Relaxed structures: C2/m As2Te3(100) on Amm2 BaTiO3(100)

2 cells of As2Te3(100) on 5 of BaTiO3(100), with [010] along [011]; the film is strained by +0.2% and −0.2% in the plane and +0.4% along its normal. The learned potential PET-MAD placed the film on the substrate, for up to three pairs of terminations. DFT then relaxed up to 6 Å on each side of the interface, with the rest of the substrate held and the rest of the film rigid, and the same atoms of each slab alone.

The interface (32 As, 25 Ba, 75 O, 48 Te and 25 Ti atoms), relaxed in r2SCAN+rVV10:
205
Lattice="4.0134 0 0 0.0528 20.0669 0 0 0 64" pbc="T T F"
O 2.101 0.146 7.521
O 0.157 2.098 7.519
O 2.112 4.159 7.521
O 0.167 6.111 7.519
O 2.122 8.173 7.521
O 0.178 10.124 7.519
O 2.133 12.186 7.521
O 0.189 14.138 7.519
O 2.143 16.2 7.521
O 0.199 18.151 7.519
Ti 1.956 1.95 7.64
Ti 1.967 5.963 7.64
Ti 1.977 9.977 7.64
Ti 1.988 13.99 7.64
Ti 1.998 18.004 7.64
Ba 0.008 0.006 9.437
Ba 0.019 4.019 9.437
Ba 0.029 8.033 9.437
Ba 0.04 12.046 9.437
Ba 0.051 16.06 9.437
O 2.075 2.068 9.519
O 2.085 6.081 9.519
O 2.096 10.095 9.519
O 2.106 14.108 9.519
O 2.117 18.122 9.519
O 2.066 0.1 11.506
Ti 1.951 1.947 11.522
O 0.108 2.064 11.506
O 2.077 4.114 11.506
Ti 1.962 5.961 11.522
O 0.118 6.078 11.506
O 2.088 8.127 11.506
Ti 1.972 9.974 11.522
O 0.129 10.091 11.506
O 2.098 12.14 11.506
Ti 1.983 13.988 11.522
O 0.14 14.105 11.506
O 2.109 16.154 11.506
Ti 1.994 18.001 11.522
O 0.15 18.118 11.506
Ba 0.005 0.005 13.487
O 2.067 2.062 13.487
Ba 0.016 4.019 13.487
O 2.078 6.075 13.487
Ba 0.026 8.032 13.487
O 2.088 10.088 13.487
Ba 0.037 12.045 13.487
O 2.099 14.102 13.487
Ba 0.048 16.059 13.487
O 2.109 18.115 13.487
O 2.055 0.081 15.473
Ti 1.97 1.965 15.473
O 0.087 2.055 15.473
O 2.066 4.095 15.473
Ti 1.981 5.979 15.473
O 0.097 6.069 15.473
O 2.077 8.108 15.473
Ti 1.992 9.992 15.473
O 0.108 10.082 15.473
O 2.087 12.122 15.473
Ti 2.002 14.005 15.473
O 0.119 14.095 15.473
O 2.098 16.135 15.473
Ti 2.013 18.019 15.473
O 0.129 18.109 15.473
Ba 0.005 0.005 17.458
O 2.067 2.062 17.458
Ba 0.016 4.019 17.458
O 2.078 6.075 17.458
Ba 0.026 8.032 17.458
O 2.088 10.088 17.458
Ba 0.037 12.045 17.458
O 2.099 14.102 17.458
Ba 0.048 16.059 17.458
O 2.109 18.115 17.458
O 2.055 0.081 19.444
Ti 1.97 1.965 19.444
O 0.087 2.055 19.444
O 2.066 4.095 19.444
Ti 1.981 5.979 19.444
O 0.097 6.069 19.444
O 2.077 8.108 19.444
Ti 1.992 9.992 19.444
O 0.108 10.082 19.444
O 2.087 12.122 19.444
Ti 2.002 14.005 19.444
O 0.119 14.095 19.444
O 2.098 16.135 19.444
Ti 2.013 18.019 19.444
O 0.129 18.109 19.444
Ba 0.007 0.005 21.41
O 2.065 2.056 21.407
Ba 0.017 4.022 21.405
O 2.076 6.078 21.404
Ba 0.028 8.038 21.407
O 2.086 10.088 21.405
Ba 0.039 12.039 21.41
O 2.102 14.098 21.415
Ba 0.05 16.07 21.414
O 2.107 18.11 21.409
O 2.049 0.058 23.439
O 0.069 2.037 23.43
O 2.054 4.082 23.425
O 0.08 6.07 23.43
O 2.071 8.092 23.431
O 0.092 10.069 23.442
O 2.084 12.098 23.433
Ti 2.01 14.017 23.443
O 0.115 14.083 23.441
O 2.094 16.115 23.447
O 0.114 18.103 23.446
Ti 1.983 1.976 23.456
Ti 1.992 6.012 23.452
Ti 2.008 10.006 23.465
Ti 2.027 18.047 23.472
O 2.065 2.053 25.335
Ba 4.016 4.026 25.267
O 2.077 6.098 25.331
Ba 0.024 8.03 25.342
O 2.087 10.079 25.345
Ba 0.034 12.018 25.332
O 2.123 14.072 25.342
Ba 0.044 16.081 25.318
Ba 0.001 0.018 25.352
O 2.11 18.116 25.35
Te 1.912 14.243 28.211
Te 1.922 4.002 28.357
As 3.925 5.467 29.505
Te 3.916 10.825 29.544
Te 3.906 0.786 29.596
As 3.93 15.549 29.554
As 1.902 12.49 30.661
As 1.899 2.401 30.756
Te 1.907 7.66 30.947
Te 1.926 17.73 30.981
Te 3.91 4.247 31.832
Te 3.918 14.262 31.837
As 3.913 9.528 32.002
As 3.95 19.549 32.069
Te 1.907 11.171 33.096
Te 1.881 1.103 33.212
As 1.901 6.465 33.296
As 1.93 16.495 33.305
Te 3.906 7.871 34.512
Te 3.933 17.905 34.512
Te 3.895 3.622 35.488
Te 3.922 13.655 35.488
As 1.89 4.97 36.722
As 1.916 15.003 36.722
Te 1.885 0.233 36.893
Te 1.911 10.266 36.893
As 3.894 1.895 37.995
As 3.92 11.928 37.995
Te 3.902 7.133 38.279
Te 3.929 17.166 38.279
Te 1.891 3.757 39.06
Te 1.917 13.791 39.06
As 1.903 9.004 39.336
As 1.929 19.037 39.336
Te 3.884 0.633 40.435
Te 3.911 10.667 40.435
As 3.905 5.926 40.613
As 3.931 15.96 40.613
Te 1.898 7.279 41.846
Te 1.925 17.312 41.846
Te 1.887 3.029 42.822
Te 1.913 13.063 42.822
As 3.895 4.378 44.056
As 3.922 14.411 44.056
Te 3.916 9.674 44.227
Te 3.943 19.707 44.227
As 1.886 1.302 45.329
As 1.912 11.336 45.329
Te 1.894 6.54 45.613
Te 1.921 16.574 45.613
Te 3.896 3.165 46.394
Te 3.922 13.198 46.394
As 3.908 8.411 46.67
As 3.934 18.444 46.67
Te 1.876 0.041 47.77
Te 1.903 10.074 47.77
As 1.897 5.334 47.947
As 1.923 15.367 47.947
Te 3.903 6.686 49.18
Te 3.93 16.72 49.18
Te 3.892 2.437 50.156
Te 3.918 12.47 50.156
As 1.887 3.785 51.39
As 1.913 13.818 51.39
Te 1.901 9.097 51.532
Te 1.927 19.131 51.532
As 3.885 0.727 52.661
As 3.912 10.76 52.661
Te 3.9 5.991 52.981
Te 3.926 16.025 52.981
Te 1.884 2.556 53.713
Te 1.91 12.589 53.713
As 1.895 7.879 53.987
As 1.921 17.912 53.987
Te 3.904 9.542 55.117
Te 3.93 19.575 55.117
As 3.899 4.862 55.347
As 3.926 14.895 55.347
Te 1.887 6.248 56.541
Te 1.913 16.281 56.541

The strained slab of C2/m As2Te3(100) alone (32 As and 48 Te atoms), relaxed in r2SCAN+rVV10:
80
Lattice="4.0134 0 0 0.0528 20.0669 0 0 0 43.2" pbc="T T F"
Te 1.894 3.993 7.44
Te 1.92 14.025 7.442
As 3.899 5.392 8.621
As 3.926 15.424 8.623
Te 3.897 0.73 8.847
Te 3.923 10.762 8.847
As 1.888 2.374 9.959
As 1.914 12.406 9.96
Te 1.906 7.683 10.229
Te 1.932 17.716 10.23
Te 3.9 4.247 10.979
Te 3.926 14.279 10.98
As 3.916 9.499 11.289
As 3.942 19.532 11.289
Te 1.883 1.131 12.395
Te 1.909 11.164 12.397
As 1.903 6.438 12.544
As 1.93 16.471 12.545
Te 3.909 7.825 13.779
Te 3.935 17.858 13.779
Te 3.897 3.576 14.756
Te 3.924 13.609 14.756
As 1.892 4.924 15.989
As 1.919 14.957 15.989
Te 1.887 0.186 16.16
Te 1.913 10.22 16.16
As 3.896 1.849 17.263
As 3.922 11.882 17.263
Te 3.904 7.087 17.546
Te 3.931 17.12 17.546
Te 1.893 3.711 18.328
Te 1.919 13.745 18.328
As 1.905 8.957 18.604
As 1.931 18.991 18.604
Te 3.886 0.587 19.703
Te 3.913 10.62 19.703
As 3.907 5.88 19.881
As 3.933 15.914 19.881
Te 1.9 7.233 21.113
Te 1.927 17.266 21.113
Te 1.889 2.983 22.09
Te 1.915 13.017 22.09
As 3.897 4.331 23.323
As 3.924 14.365 23.323
Te 3.918 9.627 23.494
Te 3.945 19.661 23.494
As 1.888 1.256 24.597
As 1.914 11.289 24.597
Te 1.896 6.494 24.88
Te 1.922 16.528 24.88
Te 3.898 3.119 25.662
Te 3.924 13.152 25.662
As 3.91 8.365 25.938
As 3.936 18.398 25.938
Te 1.905 10.028 27.037
Te 1.931 20.061 27.037
As 1.898 5.288 27.215
As 1.925 15.321 27.215
Te 3.905 6.64 28.448
Te 3.932 16.673 28.448
Te 3.894 2.39 29.424
Te 3.921 12.424 29.424
As 1.889 3.739 30.658
As 1.915 13.772 30.658
Te 1.903 9.051 30.8
Te 1.929 19.085 30.8
As 3.887 0.68 31.928
As 3.914 10.714 31.928
Te 3.902 5.945 32.249
Te 3.928 15.979 32.249
Te 1.886 2.51 32.98
Te 1.912 12.543 32.98
As 1.897 7.833 33.255
As 1.923 17.866 33.255
Te 3.906 9.496 34.384
Te 3.932 19.529 34.384
As 3.901 4.816 34.615
As 3.928 14.849 34.615
Te 1.889 6.201 35.808
Te 1.915 16.235 35.808
